Relaxed structures: P2/c ZnWO4(110) on R-3m B(11-20)

1 cell of ZnWO4(110) on 1 of B(11-20), with [001] along [1-10-1]; the film is strained by +3.0% and −4.9% in the plane and +2.3% along its normal. The learned potential PET-MAD placed the film on the substrate, for up to three pairs of terminations. DFT then relaxed up to 6 Å on each side of the interface, with the rest of the substrate held and the rest of the film rigid, and the same atoms of each slab alone.

The interface (84 B, 40 O, 10 W and 10 Zn atoms), relaxed in r2SCAN+rVV10:
144
Lattice="5.0373 0 0 0.2787 7.0191 0 0 0 50.4" pbc="T T F"
B 0.835 3.04 7.257
B 4.486 3.967 7.25
B 4.484 2.414 7.776
B 0.832 4.593 7.779
B 0.917 1.841 8.606
B 1.855 3.441 8.571
B 3.467 3.571 8.569
B 4.403 5.17 8.602
B 1.769 0.564 9.448
B 4.357 2.305 9.45
B 0.964 4.705 9.454
B 3.55 6.45 9.451
B 0.875 2.989 10
B 4.447 4.022 9.994
B 3.358 1.127 10.065
B 1.964 5.889 10.063
B 0.84 0.085 10.951
B 1.862 1.534 10.951
B 3.457 5.478 10.953
B 4.479 6.931 10.955
B 3.372 1.17 11.823
B 1.945 5.848 11.82
B 0.859 2.991 11.948
B 4.457 4.028 11.948
B 1.799 0.519 12.386
B 3.517 6.5 12.386
B 4.334 2.331 12.52
B 0.982 4.688 12.52
B 0.823 1.96 13.391
B 1.828 3.439 13.391
B 3.488 3.58 13.391
B 4.494 5.06 13.391
B 4.334 2.331 14.262
B 0.982 4.688 14.262
B 1.799 0.519 14.396
B 3.517 6.5 14.396
B 0.859 2.991 14.834
B 4.457 4.028 14.834
B 3.361 1.179 14.968
B 1.955 5.84 14.968
B 0.83 0.07 15.839
B 1.836 1.55 15.839
B 3.481 5.469 15.839
B 4.487 6.949 15.839
B 3.361 1.179 16.71
B 1.955 5.84 16.71
B 0.859 2.991 16.844
B 4.457 4.028 16.844
B 1.799 0.519 17.282
B 3.517 6.5 17.282
B 4.334 2.331 17.416
B 0.982 4.688 17.416
B 0.823 1.96 18.287
B 1.828 3.439 18.287
B 3.488 3.58 18.287
B 4.494 5.06 18.287
B 4.334 2.331 19.158
B 0.982 4.688 19.158
B 1.799 0.519 19.292
B 3.517 6.5 19.292
B 0.858 2.993 19.731
B 4.455 4.031 19.729
B 3.367 1.173 19.861
B 1.952 5.843 19.867
B 0.831 0.073 20.73
B 1.848 1.531 20.719
B 3.469 5.49 20.747
B 4.482 6.954 20.744
B 3.345 1.168 21.613
B 1.962 5.876 21.625
B 0.84 2.999 21.677
B 4.475 4.072 21.744
B 1.761 0.565 22.219
B 3.53 6.482 22.238
B 4.317 2.332 22.283
B 0.993 4.734 22.316
B 0.851 1.836 23.032
B 1.815 3.402 23.101
B 3.505 3.584 23.183
B 4.477 5.166 23.166
B 4.408 2.239 24.002
B 0.983 4.664 24.042
B 0.838 2.96 24.428
B 4.511 4.027 24.579
O 3.548 1.48 24.905
O 1.842 5.099 25.117
Zn 3.139 6.563 25.109
W 2.537 2.992 25.635
O 4.05 4.278 25.912
O 1.35 1.047 26.104
O 4.176 6.756 26.973
O 1.958 3.294 27.27
W 0.324 0.67 27.535
Zn 0.227 4.292 27.646
O 4.557 2.249 27.883
O 1.435 5.913 27.981
O 1.877 1.03 28.778
O 3.678 4.658 28.81
Zn 2.888 2.744 29.093
W 2.976 6.296 29.166
O 4.3 0.118 29.534
O 1.106 3.636 29.773
O 2.198 6.094 30.736
O 3.799 2.585 30.884
W 0.351 3.445 31.346
Zn 0.453 6.985 31.428
O 1.219 1.657 31.719
O 4.689 5.073 31.657
O 3.521 0.424 32.511
O 1.954 3.834 32.453
Zn 2.995 5.529 32.743
W 2.816 2.049 32.828
O 4.41 2.907 33.282
O 1.251 6.415 33.439
O 2.056 1.894 34.424
O 3.935 5.404 34.573
W 0.487 6.264 35.034
Zn 0.311 2.785 35.116
O 4.546 0.873 35.345
O 1.355 4.476 35.407
O 2.09 6.654 36.142
O 3.657 3.243 36.199
Zn 2.852 1.329 36.431
W 2.952 4.868 36.516
O 4.546 5.727 36.97
O 1.108 2.215 37.128
O 2.173 4.7 38.1
O 3.795 1.187 38.266
W 0.342 2.029 38.712
Zn 0.415 5.593 38.833
O 4.661 3.652 39.028
O 1.182 0.264 39.143
O 1.945 2.434 39.825
O 3.745 6.077 39.843
Zn 2.894 4.183 40.032
W 2.817 0.69 40.243
O 4.42 1.505 40.747
O 1.111 4.915 40.775
O 2.139 0.513 41.849
O 3.586 4.331 41.889
W 0.223 4.651 42.298
Zn 0.404 1.16 42.48
O 0.715 3.071 43.04
O 0.29 6.26 43.116

The strained slab of P2/c ZnWO4(110) alone (40 O, 10 W and 10 Zn atoms), relaxed in r2SCAN+rVV10:
60
Lattice="5.0373 0 0 0.2787 7.0191 0 0 0 32" pbc="T T F"
O 2.92 2.134 6.795
O 2.496 5.318 6.882
Zn 2.54 0.213 7.45
W 2.99 3.738 7.628
O 4.665 4.058 8.045
O 0.803 0.859 8.092
O 2.103 3.468 9.149
O 3.833 6.876 9.194
W 0.121 0.682 9.698
Zn 0.322 4.208 9.903
O 4.505 2.314 10.08
O 1.283 5.952 10.102
O 1.751 1.107 10.799
O 3.6 4.734 10.909
Zn 2.804 2.793 11.105
W 2.876 6.356 11.218
O 4.185 0.186 11.659
O 1.05 3.693 11.836
O 2.111 6.171 12.806
O 3.712 2.661 12.954
W 0.263 3.521 13.416
Zn 0.087 0.042 13.498
O 4.602 5.15 13.726
O 1.131 1.733 13.789
O 1.866 3.911 14.523
O 3.434 0.5 14.581
Zn 2.907 5.606 14.813
W 2.729 2.125 14.898
O 4.323 2.984 15.352
O 1.163 6.491 15.509
O 1.968 1.971 16.494
O 3.848 5.48 16.643
W 0.399 6.34 17.104
Zn 0.223 2.862 17.186
O 4.459 0.95 17.415
O 1.267 4.552 17.477
O 2.002 6.73 18.212
O 3.57 3.319 18.269
Zn 2.765 1.406 18.501
W 2.865 4.944 18.586
O 4.459 5.803 19.04
O 1.02 2.291 19.198
O 2.086 4.777 20.17
O 3.708 1.263 20.336
W 0.254 2.105 20.782
Zn 0.327 5.669 20.903
O 4.573 3.728 21.098
O 1.094 0.34 21.212
O 1.857 2.511 21.895
O 3.657 6.154 21.913
Zn 2.807 4.259 22.102
W 2.73 0.766 22.313
O 4.333 1.581 22.817
O 1.024 4.991 22.846
O 2.051 0.589 23.919
O 3.498 4.407 23.959
W 5.173 4.728 24.368
Zn 0.317 1.236 24.55
O 0.627 3.147 25.11
O 5.24 6.337 25.186

The interface (84 B, 40 O, 10 W and 10 Zn atoms), relaxed in r2SCAN+rVV10:
144
Lattice="5.0373 0 0 0.2787 7.0191 0 0 0 50.4" pbc="T T F"
B 0.835 3.04 6.876
B 4.486 3.967 6.869
B 4.484 2.414 7.395
B 0.832 4.593 7.398
B 0.917 1.841 8.225
B 1.855 3.441 8.19
B 3.467 3.571 8.188
B 4.403 5.17 8.221
B 1.769 0.564 9.067
B 4.357 2.305 9.069
B 0.964 4.705 9.073
B 3.55 6.45 9.07
B 0.875 2.989 9.62
B 4.447 4.022 9.613
B 3.358 1.127 9.684
B 1.964 5.889 9.682
B 0.84 0.085 10.57
B 1.862 1.534 10.57
B 3.457 5.478 10.572
B 4.479 6.931 10.574
B 3.372 1.17 11.442
B 1.945 5.848 11.439
B 0.859 2.991 11.567
B 4.457 4.028 11.567
B 1.799 0.519 12.005
B 3.517 6.5 12.005
B 4.334 2.331 12.139
B 0.982 4.688 12.139
B 0.823 1.96 13.01
B 1.828 3.439 13.01
B 3.488 3.58 13.01
B 4.494 5.06 13.01
B 4.334 2.331 13.881
B 0.982 4.688 13.881
B 1.799 0.519 14.015
B 3.517 6.5 14.015
B 0.859 2.991 14.453
B 4.457 4.028 14.453
B 3.361 1.179 14.587
B 1.955 5.84 14.587
B 0.83 0.07 15.458
B 1.836 1.55 15.458
B 3.481 5.469 15.458
B 4.487 6.949 15.458
B 3.361 1.179 16.329
B 1.955 5.84 16.329
B 0.859 2.991 16.463
B 4.457 4.028 16.463
B 1.799 0.519 16.901
B 3.517 6.5 16.901
B 4.334 2.331 17.035
B 0.982 4.688 17.035
B 0.823 1.96 17.906
B 1.828 3.439 17.906
B 3.488 3.58 17.906
B 4.494 5.06 17.906
B 4.334 2.331 18.777
B 0.982 4.688 18.777
B 1.799 0.519 18.911
B 3.517 6.5 18.911
B 4.454 4.027 19.35
B 0.865 2.994 19.351
B 3.37 1.174 19.487
B 1.945 5.846 19.491
B 1.851 1.538 20.345
B 0.83 0.077 20.356
B 3.462 5.488 20.354
B 4.483 6.944 20.361
B 3.357 1.157 21.245
B 0.849 3.002 21.323
B 4.452 4.031 21.318
B 1.955 5.88 21.256
B 1.763 0.577 21.845
B 4.357 2.335 21.894
B 0.967 4.71 21.921
B 3.539 6.453 21.854
B 0.874 1.857 22.702
B 4.407 5.149 22.738
B 1.812 3.433 22.792
B 3.484 3.563 22.768
B 4.404 2.277 23.613
B 0.741 4.534 23.564
B 0.899 2.925 24.236
O 3.571 1.315 24.26
B 4.367 3.977 24.265
O 1.502 6.959 25.238
O 1.585 2.597 25.523
W 2.655 0.912 25.731
Zn 3.007 4.433 25.766
O 3.901 6.259 26.115
O 4.288 1.433 26.814
O 1.176 4.971 26.841
Zn 0.303 3.095 27.087
W 0.444 6.62 27.114
O 1.742 0.628 27.582
O 3.585 3.969 27.759
O 4.756 6.465 28.733
O 1.246 2.99 28.892
Zn 2.696 0.368 29.404
W 2.837 3.839 29.366
O 2.182 5.495 29.648
O 3.719 2.054 29.725
O 4.451 4.238 30.448
O 0.982 0.827 30.505
Zn 0.455 5.933 30.737
W 0.276 2.452 30.822
O 1.87 3.311 31.276
O 3.748 6.818 31.434
O 4.553 2.298 32.419
O 1.395 5.808 32.567
W 2.984 6.667 33.029
Zn 2.808 3.189 33.111
O 2.006 1.277 33.34
O 3.852 4.879 33.402
O 4.308 0.038 34.136
O 1.117 3.646 34.194
Zn 0.312 1.733 34.426
W 0.412 5.272 34.511
O 2.006 6.13 34.965
O 3.605 2.618 35.122
O 4.689 5.117 36.107
O 1.252 1.608 36.256
W 2.841 2.467 36.718
Zn 2.944 6.008 36.8
O 2.142 4.096 37.028
O 3.709 0.679 37.09
O 4.441 2.86 37.806
O 1.253 6.475 37.873
Zn 0.459 4.557 38.145
W 0.268 1.084 38.168
O 1.857 1.943 38.648
O 3.793 5.39 38.89
O 4.537 0.934 39.769
O 1.46 4.401 39.882
Zn 2.704 1.867 40.465
W 3.006 5.177 40.483
O 2.47 6.916 40.794
O 3.848 3.434 40.908
Zn 0.371 0.236 41.457
O 4.648 5.638 41.619
O 1.072 2.095 41.679
W 0.442 3.825 42.096
O 2.001 4.713 42.324
O 4.846 3.597 43.645

The strained slab of P2/c ZnWO4(110) alone (40 O, 10 W and 10 Zn atoms), relaxed in r2SCAN+rVV10:
60
Lattice="5.0373 0 0 0.2787 7.0191 0 0 0 33.6" pbc="T T F"
O 3.32 1.222 6.921
O 1.125 0.119 8.238
W 2.685 1.001 8.471
O 2.064 2.735 8.878
O 3.799 6.215 8.956
Zn 2.76 4.594 9.096
O 4.323 1.401 9.662
O 0.943 4.943 9.773
Zn 0.426 2.975 10.103
W 0.407 6.682 10.088
O 1.677 0.435 10.68
O 3.629 3.91 10.805
O 4.658 6.461 11.681
O 1.275 2.897 11.922
Zn 2.677 0.285 12.421
W 2.861 3.758 12.404
O 2.156 5.388 12.691
O 3.734 1.976 12.76
O 0.993 0.747 13.539
O 4.463 4.158 13.482
Zn 0.467 5.853 13.771
W 0.288 2.372 13.856
O 1.882 3.231 14.31
O 3.76 6.738 14.467
O 4.565 2.218 15.453
O 1.407 5.728 15.601
Zn 2.82 3.109 16.145
W 2.996 6.587 16.062
O 2.018 1.197 16.373
O 3.864 4.799 16.435
O 1.129 3.566 17.227
O 4.599 6.977 17.17
Zn 0.324 1.653 17.459
W 0.424 5.192 17.544
O 2.018 6.05 17.998
O 3.617 2.538 18.156
O 4.701 5.037 19.141
O 1.264 1.528 19.289
W 2.853 2.387 19.751
Zn 2.956 5.928 19.833
O 3.721 0.6 20.123
O 2.154 4.016 20.061
O 4.453 2.78 20.839
O 1.265 6.395 20.906
W 0.28 1.004 21.201
Zn 0.47 4.477 21.179
O 1.868 1.863 21.681
O 3.804 5.31 21.924
O 4.549 0.854 22.803
O 1.471 4.321 22.915
Zn 2.716 1.787 23.498
W 3.017 5.097 23.517
O 2.481 6.836 23.828
O 3.86 3.354 23.942
Zn 0.383 0.156 24.491
O 1.084 2.015 24.712
O 4.66 5.559 24.652
W 0.454 3.745 25.13
O 2.012 4.633 25.357
O 4.857 3.517 26.678
